Relaxed crystal structures

Mn3Cu2Be11 (Pm-3m), relaxed in r2SCAN:
{"group": "Pm-3m", "cell": {"a": 5.31}, "sites": [["Mn", "3c", 0, 0.5, 0.5], ["Cu", "1a", 0, 0, 0], ["Cu", "1b", 0.5, 0.5, 0.5], ["Be", "3d", 0.5, 0, 0], ["Be", "8g", 0.2413, 0.2413, 0.2413]]}
